Relaxed point defects in CoCN2 (P63/mmc)

Each is one defect in a periodic cell, named by the atoms that it adds and removes. Nearby atoms may have rearranged, and its site needn't be the most stable one. Unless it was free, the lattice is the bulk crystal's, which may come from another functional.

One interstitial H atom (C14Co14HN28, net moment 1 μB), relaxed in r2SCAN with the lattice free:
57
Lattice="-6.3081 -5.5202 0.0391 -7.8816 2.7561 -0.0428 -0.0203 0.0941 -9.4033" pbc="T T T"
Co -10.993 -2.736 -9.357
Co -4.732 -2.677 -9.355
Co -7.915 2.785 -9.418
N -4.746 -0.83 -8.372
N -9.433 -3.619 -8.275
N -6.289 -3.619 -8.288
N -11.046 -0.87 -8.335
N -7.883 -0.856 -8.321
N -1.606 -0.863 -8.333
N -6.313 1.89 -8.302
C -4.765 -0.744 -7.151
C -6.278 -3.597 -7.053
C -11.033 -0.882 -7.107
C -7.89 -0.862 -7.091
C -1.604 -0.871 -7.103
C -6.33 1.916 -7.078
C -9.435 -3.614 -7.045
N -11.031 -0.9 -5.881
N -7.901 -0.872 -5.866
N -1.606 -0.888 -5.882
N -4.787 -0.65 -5.931
N -9.445 -3.615 -5.821
N -6.255 -3.58 -5.829
N -6.345 1.943 -5.848
Co -4.54 -2.393 -4.923
Co -9.539 0.046 -4.753
Co -0.099 -0.009 -4.753
Co -11.055 -2.703 -4.727
Co -7.883 -2.69 -4.718
Co -3.205 0.02 -4.736
Co -6.333 0.08 -4.729
H -5.312 -3.646 -3.687
N -7.894 -4.539 -3.583
N -9.51 -1.807 -3.593
N -6.286 -1.781 -3.617
N -3.158 -1.74 -3.557
N -7.944 0.953 -3.624
N -4.803 1.042 -3.589
N -12.747 -1.808 -3.527
C -7.876 -4.592 -2.356
C -9.476 -1.855 -2.366
C -6.286 -1.826 -2.387
C -7.909 0.912 -2.399
C -4.752 0.964 -2.369
C -12.656 -1.906 -2.271
C -3.171 -1.83 -2.336
N -6.278 -1.889 -1.161
N -7.873 0.872 -1.172
N -7.854 -4.643 -1.129
N -12.579 -2.007 -1.087
N -9.438 -1.898 -1.139
N -3.158 -1.909 -1.111
N -4.703 0.889 -1.142
Co -6.308 -0.029 -0.059
Co -7.848 -2.796 -0.012
Co -9.443 -0.051 -0.048
Co -3.128 -0.022 -0.05

One interstitial He atom (C18Co18HeN36), relaxed in r2SCAN with the lattice free:
73
Lattice="-4.7823 -8.2831 0 -4.7823 8.2831 0 0 -22.0883 -9.324" pbc="T T T"
Co -7.993 -19.34 -9.312
Co -1.572 -19.34 -9.312
Co -4.782 -13.78 -9.312
N -4.782 -17.487 -8.273
N -4.782 -23.009 -8.247
N -6.373 -20.253 -8.229
N -3.191 -20.253 -8.229
N -7.974 -17.481 -8.229
N -1.591 -17.481 -8.229
N -6.383 -14.726 -8.229
N -3.182 -14.726 -8.229
N -4.782 -11.964 -8.166
C -4.782 -23.009 -7.021
C -6.373 -20.248 -7.002
C -3.192 -20.248 -7.002
C -7.969 -17.483 -7.002
C -4.782 -17.487 -7.042
C -1.595 -17.483 -7.002
C -6.379 -14.728 -7.002
C -3.186 -14.728 -7.002
C -4.782 -11.964 -6.941
N -4.782 -17.487 -5.816
N -6.375 -14.729 -5.775
N -3.189 -14.729 -5.775
N -7.973 -11.962 -5.775
N -1.591 -11.962 -5.775
N -6.38 -9.202 -5.775
N -3.185 -9.202 -5.775
N -4.782 -6.442 -5.794
N -4.782 -11.964 -5.71
Co -4.782 -19.327 -4.681
Co -6.376 -16.566 -4.681
Co -3.188 -16.566 -4.681
Co -7.99 -13.816 -4.682
Co -4.782 -13.819 -4.653
Co -1.575 -13.816 -4.682
Co -6.389 -11.037 -4.653
Co -3.176 -11.037 -4.653
Co -4.782 -8.261 -4.682
N -4.782 -15.652 -3.575
N -6.469 -12.938 -3.561
N -3.095 -12.938 -3.561
N -7.976 -10.121 -3.575
N -1.588 -10.121 -3.575
N -4.782 -10.017 -3.561
N -6.381 -7.365 -3.563
N -3.184 -7.365 -3.563
N -4.782 -4.597 -3.563
He -4.782 -11.964 -2.34
C -4.782 -9.963 -2.335
C -6.376 -7.362 -2.336
C -3.189 -7.362 -2.336
C -7.831 -4.682 -2.335
C -1.734 -4.682 -2.335
C -4.782 -4.602 -2.336
C -6.376 -1.84 -2.348
C -3.189 -1.84 -2.348
C -4.782 0.919 -2.348
N -4.782 -10.02 -1.109
N -6.372 -7.36 -1.108
N -3.193 -7.36 -1.108
N -7.881 -4.654 -1.109
N -1.684 -4.654 -1.109
N -4.782 -4.607 -1.108
N -6.379 -1.842 -1.121
N -3.186 -1.842 -1.121
N -4.782 0.923 -1.121
Co -7.961 -2.755 -0.025
Co -4.782 -2.766 -0.013
Co -1.604 -2.755 -0.025
Co -6.38 0.002 -0.013
Co -3.184 0.002 -0.013
Co -4.782 2.75 -0.025

One interstitial P atom (C18Co18N36P, net moment 1 μB), relaxed in r2SCAN with the lattice free:
73
Lattice="-4.858 -8.2972 0.048 -4.8046 8.2638 0.0271 0.0074 -22.0735 -9.3863" pbc="T T T"
Co -3.183 -22.064 -9.346
Co -8.043 -19.355 -9.295
Co -4.806 -19.325 -9.287
Co -6.387 -16.59 -9.258
N -4.802 -23.003 -8.26
N -1.567 -17.503 -8.32
N -3.18 -14.749 -8.303
N -4.798 -11.996 -8.33
N -6.434 -20.34 -8.19
N -3.193 -20.246 -8.227
N -8.066 -17.458 -8.172
N -4.716 -17.474 -8.153
N -6.397 -14.741 -8.2
C -1.559 -17.47 -7.098
C -3.146 -14.777 -7.082
C -4.673 -12.023 -7.103
C -4.814 -23.01 -7.035
C -6.406 -20.288 -6.968
C -3.195 -20.234 -6.995
C -8.028 -17.492 -6.951
C -6.398 -14.732 -6.969
C -4.75 -17.476 -6.932
N -3.106 -14.794 -5.853
N -4.536 -12.045 -5.893
N -1.529 -11.94 -5.79
N -6.355 -9.15 -5.843
N -3.139 -9.222 -5.77
N -4.782 -6.461 -5.827
N -4.784 -17.471 -5.701
N -6.402 -14.721 -5.739
N -8.011 -11.953 -5.739
Co -4.579 -13.879 -4.744
Co -1.573 -13.806 -4.713
Co -3.13 -11.029 -4.688
Co -6.55 -10.78 -4.693
Co -4.781 -8.294 -4.688
Co -3.291 -5.6 -4.706
Co -6.434 -16.568 -4.618
Co -8.006 -8.279 -4.64
Co -4.797 -2.751 -4.641
N -3.113 -12.905 -3.558
P -5.861 -12.55 -3.597
N -3.233 -7.54 -3.567
N -6.42 -7.392 -3.553
N -4.965 -4.553 -3.558
N -4.811 -15.564 -3.535
N -8.036 -10.096 -3.483
N -4.79 -10.056 -3.539
N -1.579 -10.094 -3.543
N -2.41 -5.07 -3.047
C -4.819 -10.092 -2.311
C -3.249 -7.476 -2.341
C -6.452 -7.385 -2.325
C -7.974 -4.636 -2.3
C -4.913 -4.575 -2.331
C -6.406 -1.845 -2.289
C -3.174 -1.811 -2.296
C -4.783 0.97 -2.323
C -1.677 -4.652 -2.054
N -4.846 -10.147 -1.084
N -6.475 -7.385 -1.097
N -3.253 -7.408 -1.117
N -8.031 -4.628 -1.077
N -4.839 -4.596 -1.107
N -6.428 -1.864 -1.062
N -3.192 -1.831 -1.076
N -4.815 0.923 -1.099
N -1.642 -4.624 -0.779
Co -4.855 -8.315 0.003
Co -6.442 -5.565 0.022
Co -8.062 -2.803 0.027
Co -4.817 -2.777 0.021
Co -6.43 -0.019 0.018

One interstitial B atom (BC18Co18N36, net moment 3 μB), relaxed in r2SCAN with the lattice free:
73
Lattice="-4.7588 -8.2425 0.0001 -4.7586 8.2424 0.0078 0.0061 -21.9837 -9.4053" pbc="T T T"
Co -3.273 -27.397 -9.396
Co -1.68 -24.683 -9.391
Co -0.126 -21.947 -9.396
Co -1.671 -19.193 -9.388
Co -4.849 -24.894 -9.334
Co -3.081 -21.833 -9.334
B -6.928 -21.653 -9.194
N -6.498 -20.387 -8.399
N -3.05 -14.416 -8.399
N -4.81 -17.381 -8.325
N -3.254 -20.047 -8.243
N -7.941 -17.431 -8.236
N -1.723 -17.396 -8.243
N -6.332 -14.644 -8.236
N -4.811 -11.885 -8.243
N -4.648 -22.969 -8.133
C -6.421 -20.282 -7.154
C -3.103 -14.535 -7.154
C -4.778 -17.399 -7.097
C -3.216 -20.108 -7.02
C -7.941 -17.408 -7.01
C -1.652 -17.398 -7.02
C -6.352 -14.656 -7.011
C -4.792 -11.896 -7.024
C -4.728 -22.923 -6.929
N -3.202 -14.678 -5.962
N -1.588 -11.882 -5.962
N -4.744 -17.419 -5.873
N -6.376 -14.671 -5.782
N -7.937 -11.914 -5.785
N -4.772 -11.908 -5.791
N -6.349 -9.164 -5.785
N -3.181 -9.137 -5.782
N -4.764 -6.417 -5.678
Co -4.749 -19.238 -4.723
Co -6.335 -16.5 -4.723
Co -3.171 -16.505 -4.723
Co -4.766 -13.724 -4.733
Co -6.355 -10.994 -4.662
Co -3.196 -11.004 -4.733
Co -6.337 -5.509 -4.668
Co -4.776 -8.258 -4.649
Co -3.176 -5.487 -4.649
N -4.742 -15.563 -3.673
N -3.145 -12.847 -3.653
N -1.591 -10.106 -3.673
N -6.346 -12.832 -3.56
N -7.943 -10.077 -3.563
N -4.759 -10.083 -3.56
N -6.392 -7.338 -3.566
N -4.781 -4.547 -3.566
N -3.157 -7.345 -3.404
C -7.972 -4.565 -2.409
C -6.408 -1.928 -2.439
C -4.715 1.004 -2.439
C -4.807 -10.051 -2.334
C -6.364 -7.299 -2.341
C -4.801 -4.591 -2.341
C -1.638 -4.563 -2.334
C -3.238 -1.804 -2.334
C -3.073 -7.394 -2.201
N -8.038 -4.527 -1.194
N -6.469 -1.994 -1.215
N -4.689 1.09 -1.215
N -4.848 -10.018 -1.109
N -6.336 -7.246 -1.117
N -4.832 -4.642 -1.117
N -1.688 -4.544 -1.109
N -3.31 -1.762 -1.108
N -3.089 -7.384 -0.953
Co -5.294 -0.617 -0.486
Co -7.985 -2.734 -0.043
Co -4.805 2.773 -0.043

One interstitial F atom (C18Co18FN36, net moment 1 μB), relaxed in r2SCAN with the lattice free:
73
Lattice="-9.6121 -0.07 0.0844 -4.7453 8.2204 0.0067 -19.056 10.9095 -9.2795" pbc="T T T"
Co -19.035 10.91 -9.259
Co -22.254 10.89 -9.226
Co -20.614 13.657 -9.248
Co -28.635 16.342 -9.208
Co -25.421 16.359 -9.224
Co -22.203 16.397 -9.249
N -25.461 12.695 -8.334
N -17.45 10.014 -8.187
N -19.029 12.742 -8.176
N -20.598 15.502 -8.154
N -23.877 9.973 -8.103
N -20.676 9.969 -8.14
N -22.243 12.703 -8.101
N -27.048 15.428 -8.105
N -23.846 15.468 -8.097
C -25.095 12.907 -7.17
C -17.534 9.897 -6.957
C -20.73 9.939 -6.912
C -23.946 9.952 -6.879
C -22.198 12.679 -6.877
C -19.177 12.733 -6.949
C -27.093 15.383 -6.879
C -23.84 15.526 -6.874
C -20.646 15.477 -6.923
N -24.723 13.12 -6.059
N -15.947 7.23 -5.709
N -12.769 7.199 -5.742
N -19.098 7.35 -5.654
N -17.627 9.777 -5.75
N -20.772 9.913 -5.689
N -14.385 10 -5.737
N -22.165 12.65 -5.651
N -19.329 12.714 -5.74
F -16.975 12.117 -5.56
Co -19.064 5.424 -4.585
Co -15.972 5.398 -4.56
Co -17.542 8.121 -4.56
Co -14.339 8.153 -4.618
Co -11.141 8.163 -4.648
Co -19.119 10.873 -4.609
Co -12.724 10.914 -4.641
Co -12.861 5.428 -4.549
Co -15.959 10.8 -4.549
N -14.371 6.319 -3.464
N -11.156 6.284 -3.549
N -15.938 9.042 -3.461
N -12.73 9.067 -3.541
N -14.354 11.842 -3.548
N -17.584 6.277 -3.429
N -19.162 9.021 -3.434
N -20.738 11.75 -3.429
N -17.661 11.709 -3.308
C -9.586 3.622 -2.324
C -6.353 3.631 -2.3
C -11.151 6.304 -2.319
C -7.966 6.349 -2.281
C -12.743 9.063 -2.312
C -9.513 9.097 -2.297
C -14.36 6.314 -2.231
C -15.935 9.056 -2.228
C -12.841 3.534 -2.11
N -9.564 3.618 -1.097
N -6.335 3.658 -1.069
N -11.154 6.332 -1.093
N -7.953 6.357 -1.059
N -12.763 9.06 -1.088
N -9.485 9.101 -1.066
N -14.364 6.315 -1.009
N -15.936 9.058 -1.006
N -12.766 3.58 -0.876
Co -8.022 2.688 0.02
Co -4.763 2.72 0.005
Co -11.159 8.141 0.039
